Relaxed surfaces of Ti16N15 (P4/mmm)

Miller indices refer to the conventional cell with roughly a = 6.0 Å, c = 8.5 Å. A slab's termination, or an adsorbate's site, needn't be the most stable one. Unless it was free, the lattice is the bulk crystal's, which may come from another functional.

A (001) slab (15 N and 16 Ti atoms), relaxed in r2SCAN with the first 16 atoms held:
31
Lattice="5.9814 0 0 0 5.9814 0 0 0 21.1322" pbc="T T F"
N 0 0 6.042
N 2.991 0 6.066
N 0 2.991 6.066
N 2.991 2.991 6.055
Ti 1.492 1.492 6.222
Ti 4.49 1.492 6.222
Ti 1.492 4.49 6.222
Ti 4.49 4.49 6.222
Ti 0 0 8.133
N 1.491 1.491 8.215
N 4.491 1.491 8.215
Ti 2.991 2.991 8.201
N 1.491 4.491 8.215
N 4.491 4.491 8.215
Ti 2.991 0 8.265
Ti 0 2.991 8.265
N 2.991 0 10.34
Ti 1.505 1.505 10.309
Ti 4.476 1.505 10.309
N 0 2.991 10.34
Ti 1.505 4.476 10.309
Ti 4.476 4.476 10.309
N 2.991 2.991 10.358
Ti 2.991 0 12.311
Ti 0 2.991 12.311
Ti 2.991 2.991 12.349
Ti 0 0 12.359
N 1.496 1.496 12.495
N 4.486 1.496 12.495
N 1.496 4.486 12.495
N 4.486 4.486 12.495

A (001) slab (15 N and 16 Ti atoms), relaxed in r2SCAN with the first 15 atoms held:
31
Lattice="5.9814 0 0 0 5.9814 0 0 0 21.1322" pbc="T T F"
N 1.494 1.494 6.128
N 4.487 1.494 6.128
N 1.494 4.487 6.128
N 4.487 4.487 6.128
Ti 0 0 6.266
Ti 2.991 0 6.317
Ti 0 2.991 6.317
Ti 2.991 2.991 6.271
N 2.991 0 8.3
Ti 1.536 1.536 8.3
Ti 4.445 1.536 8.3
N 0 2.991 8.3
N 2.991 2.991 8.3
Ti 1.536 4.445 8.3
Ti 4.445 4.445 8.3
Ti 2.991 0 10.345
Ti 0 2.991 10.345
N 1.492 1.492 10.421
N 4.489 1.492 10.421
Ti 2.991 2.991 10.423
N 1.492 4.489 10.421
N 4.489 4.489 10.421
Ti 0 0 10.474
Ti 1.492 1.492 12.405
Ti 4.49 1.492 12.405
Ti 1.492 4.49 12.405
Ti 4.49 4.49 12.405
N 0 0 12.575
N 2.991 0 12.56
N 0 2.991 12.56
N 2.991 2.991 12.574

A (001) slab with H added as an adsorbate (1 H, 15 N and 16 Ti atoms), relaxed in r2SCAN with the first 15 atoms held:
32
Lattice="5.9814 0 0 0 5.9814 0 0 0 21.1322" pbc="T T F"
N 1.494 1.494 6.128
N 4.487 1.494 6.128
N 1.494 4.487 6.128
N 4.487 4.487 6.128
Ti 0 0 6.266
Ti 2.991 0 6.317
Ti 0 2.991 6.317
Ti 2.991 2.991 6.271
N 2.991 0 8.3
Ti 1.536 1.536 8.3
Ti 4.445 1.536 8.3
N 0 2.991 8.3
N 2.991 2.991 8.3
Ti 1.536 4.445 8.3
Ti 4.445 4.445 8.3
Ti 3.022 0.023 10.362
N 1.496 1.49 10.43
N 4.492 1.489 10.413
Ti 3.011 2.97 10.431
Ti 5.958 2.959 10.362
N 1.494 4.488 10.424
N 4.492 4.486 10.43
Ti 5.965 0.016 10.473
Ti 1.496 1.489 12.422
Ti 1.5 4.481 12.391
Ti 4.493 4.485 12.422
N 0.014 2.996 12.519
N 2.985 5.968 12.519
Ti 4.488 1.493 12.634
N 2.984 2.997 12.554
N 0.015 5.967 12.552
H 4.49 1.491 14.377

A (001) slab with H added as an adsorbate (1 H, 15 N and 16 Ti atoms), relaxed in r2SCAN with the first 16 atoms held:
32
Lattice="5.9814 0 0 0 5.9814 0 0 0 21.1322" pbc="T T F"
N 0 0 6.042
N 2.991 0 6.066
N 0 2.991 6.066
N 2.991 2.991 6.055
Ti 1.492 1.492 6.222
Ti 4.49 1.492 6.222
Ti 1.492 4.49 6.222
Ti 4.49 4.49 6.222
Ti 0 0 8.133
N 1.491 1.491 8.215
N 4.491 1.491 8.215
Ti 2.991 2.991 8.201
N 1.491 4.491 8.215
N 4.491 4.491 8.215
Ti 2.991 0 8.265
Ti 0 2.991 8.265
N 2.991 0 10.346
Ti 1.534 1.534 10.315
Ti 4.448 1.534 10.315
N 0 2.991 10.346
N 2.991 2.991 10.342
Ti 1.534 4.448 10.315
Ti 4.448 4.448 10.315
Ti 2.991 0 12.33
Ti 0 2.991 12.33
Ti 0 0 12.362
N 1.485 1.485 12.467
N 4.497 1.485 12.467
N 1.485 4.497 12.467
N 4.497 4.497 12.467
Ti 2.991 2.991 12.586
H 2.991 2.991 14.323

A (001) slab with N added as an adsorbate (16 N and 16 Ti atoms), relaxed in r2SCAN with the first 16 atoms held:
32
Lattice="5.9814 0 0 0 5.9814 0 0 0 21.1322" pbc="T T F"
N 0 0 6.042
N 2.991 0 6.066
N 0 2.991 6.066
N 2.991 2.991 6.055
Ti 1.492 1.492 6.222
Ti 4.49 1.492 6.222
Ti 1.492 4.49 6.222
Ti 4.49 4.49 6.222
Ti 0 0 8.133
N 1.491 1.491 8.215
N 4.491 1.491 8.215
Ti 2.991 2.991 8.201
N 1.491 4.491 8.215
N 4.491 4.491 8.215
Ti 2.991 0 8.265
Ti 0 2.991 8.265
Ti 1.493 1.51 10.314
Ti 4.48 1.527 10.307
N 2.993 2.99 10.343
Ti 1.513 4.456 10.309
Ti 4.468 4.464 10.295
N 2.984 5.977 10.333
N 0.012 3 10.372
Ti 3.054 3.019 12.332
Ti 3.088 5.947 12.29
N 4.417 1.486 12.404
Ti 5.973 2.963 12.43
Ti 0.025 0.012 12.532
N 1.605 1.489 12.513
N 1.513 4.495 12.481
N 4.519 4.48 12.53
N 0.738 1.516 13.618

A (001) slab with N added as an adsorbate (16 N and 16 Ti atoms), relaxed in r2SCAN with the first 15 atoms held:
32
Lattice="5.9814 0 0 0 5.9814 0 0 0 21.1322" pbc="T T F"
N 1.494 1.494 6.128
N 4.487 1.494 6.128
N 1.494 4.487 6.128
N 4.487 4.487 6.128
Ti 0 0 6.266
Ti 2.991 0 6.317
Ti 0 2.991 6.317
Ti 2.991 2.991 6.271
N 2.991 0 8.3
Ti 1.536 1.536 8.3
Ti 4.445 1.536 8.3
N 0 2.991 8.3
N 2.991 2.991 8.3
Ti 1.536 4.445 8.3
Ti 4.445 4.445 8.3
Ti 0 3.019 10.339
N 1.493 1.495 10.41
N 4.489 1.495 10.41
Ti 2.991 3.012 10.417
N 1.496 4.489 10.434
N 4.486 4.489 10.434
Ti 2.991 5.972 10.351
Ti 0 5.97 10.455
Ti 1.529 1.446 12.374
Ti 4.452 1.446 12.374
N 0 0.097 12.48
Ti 1.481 4.5 12.508
Ti 4.501 4.5 12.508
N 0 2.899 12.584
N 2.991 2.989 12.579
N 2.991 5.964 12.571
N 0 3.785 13.663

A (001) slab (15 N and 16 Ti atoms), relaxed in HSE06+D4 with the first 15 atoms held:
31
Lattice="5.9814 0 0 0 5.9814 0 0 0 21.1322" pbc="T T F"
N 1.494 1.494 6.128
N 4.487 1.494 6.128
N 1.494 4.487 6.128
N 4.487 4.487 6.128
Ti 0 0 6.266
Ti 2.991 0 6.317
Ti 0 2.991 6.317
Ti 2.991 2.991 6.271
N 2.991 0 8.3
Ti 1.536 1.536 8.3
Ti 4.445 1.536 8.3
N 0 2.991 8.3
N 2.991 2.991 8.3
Ti 1.536 4.445 8.3
Ti 4.445 4.445 8.3
Ti 2.991 0 10.305
Ti 0 2.991 10.305
Ti 0 0 10.438
N 1.491 1.491 10.374
N 4.49 1.491 10.374
Ti 2.991 2.991 10.377
N 1.491 4.49 10.374
N 4.49 4.49 10.374
Ti 1.489 1.489 12.332
Ti 4.493 1.489 12.332
Ti 1.489 4.493 12.332
Ti 4.493 4.493 12.332
N 0 0 12.515
N 2.991 0 12.49
N 0 2.991 12.49
N 2.991 2.991 12.502

A (001) slab with H added as an adsorbate (1 H, 15 N and 16 Ti atoms), relaxed in HSE06+D4 with the first 15 atoms held:
32
Lattice="5.9814 0 0 0 5.9814 0 0 0 21.1322" pbc="T T F"
N 1.494 1.494 6.128
N 4.487 1.494 6.128
N 1.494 4.487 6.128
N 4.487 4.487 6.128
Ti 0 0 6.266
Ti 2.991 0 6.317
Ti 0 2.991 6.317
Ti 2.991 2.991 6.271
N 2.991 0 8.3
Ti 1.536 1.536 8.3
Ti 4.445 1.536 8.3
N 0 2.991 8.3
N 2.991 2.991 8.3
Ti 1.536 4.445 8.3
Ti 4.445 4.445 8.3
Ti 3.023 0.024 10.314
Ti 5.957 2.959 10.314
Ti 5.967 0.014 10.433
N 1.497 1.491 10.381
N 4.49 1.492 10.377
Ti 3.008 2.973 10.383
N 1.493 4.488 10.38
N 4.49 4.485 10.381
Ti 1.491 1.484 12.347
Ti 1.498 4.483 12.322
Ti 4.497 4.491 12.347
Ti 4.488 1.493 12.54
N 0.016 2.999 12.453
N 2.984 2.998 12.478
N 0.012 5.969 12.487
N 2.983 5.965 12.453
H 4.481 1.5 14.273

A (001) slab (15 N and 16 Ti atoms), relaxed in HSE06+D4 with the first 16 atoms held:
31
Lattice="5.9814 0 0 0 5.9814 0 0 0 21.1322" pbc="T T F"
N 0 0 6.042
N 2.991 0 6.066
N 0 2.991 6.066
N 2.991 2.991 6.055
Ti 1.492 1.492 6.222
Ti 4.49 1.492 6.222
Ti 1.492 4.49 6.222
Ti 4.49 4.49 6.222
Ti 0 0 8.133
N 1.491 1.491 8.215
N 4.491 1.491 8.215
Ti 2.991 2.991 8.201
N 1.491 4.491 8.215
N 4.491 4.491 8.215
Ti 2.991 0 8.265
Ti 0 2.991 8.265
N 2.991 0 10.296
Ti 1.51 1.51 10.266
Ti 4.471 1.51 10.266
N 0 2.991 10.296
N 2.991 2.991 10.319
Ti 1.51 4.471 10.266
Ti 4.471 4.471 10.266
Ti 0 0 12.196
Ti 2.991 0 12.235
Ti 0 2.991 12.235
Ti 2.991 2.991 12.275
N 1.501 1.501 12.414
N 4.48 1.501 12.414
N 1.501 4.48 12.414
N 4.48 4.48 12.414

A (001) slab with N added as an adsorbate (16 N and 16 Ti atoms), relaxed in HSE06+D4 with the first 16 atoms held:
32
Lattice="5.9814 0 0 0 5.9814 0 0 0 21.1322" pbc="T T F"
N 0 0 6.042
N 2.991 0 6.066
N 0 2.991 6.066
N 2.991 2.991 6.055
Ti 1.492 1.492 6.222
Ti 4.49 1.492 6.222
Ti 1.492 4.49 6.222
Ti 4.49 4.49 6.222
Ti 0 0 8.133
N 1.491 1.491 8.215
N 4.491 1.491 8.215
Ti 2.991 2.991 8.201
N 1.491 4.491 8.215
N 4.491 4.491 8.215
Ti 2.991 0 8.265
Ti 0 2.991 8.265
N 2.983 0 10.288
Ti 1.502 1.516 10.28
Ti 4.483 1.542 10.259
N 0.013 3.01 10.324
N 2.995 2.997 10.298
Ti 1.515 4.453 10.261
Ti 4.454 4.472 10.255
Ti 3.096 5.963 12.219
N 4.398 1.497 12.339
Ti 3.053 3.017 12.263
Ti 5.97 2.954 12.347
Ti 0.032 0.031 12.42
N 1.515 4.502 12.402
N 4.513 4.485 12.445
N 1.621 1.498 12.47
N 0.687 1.51 13.514
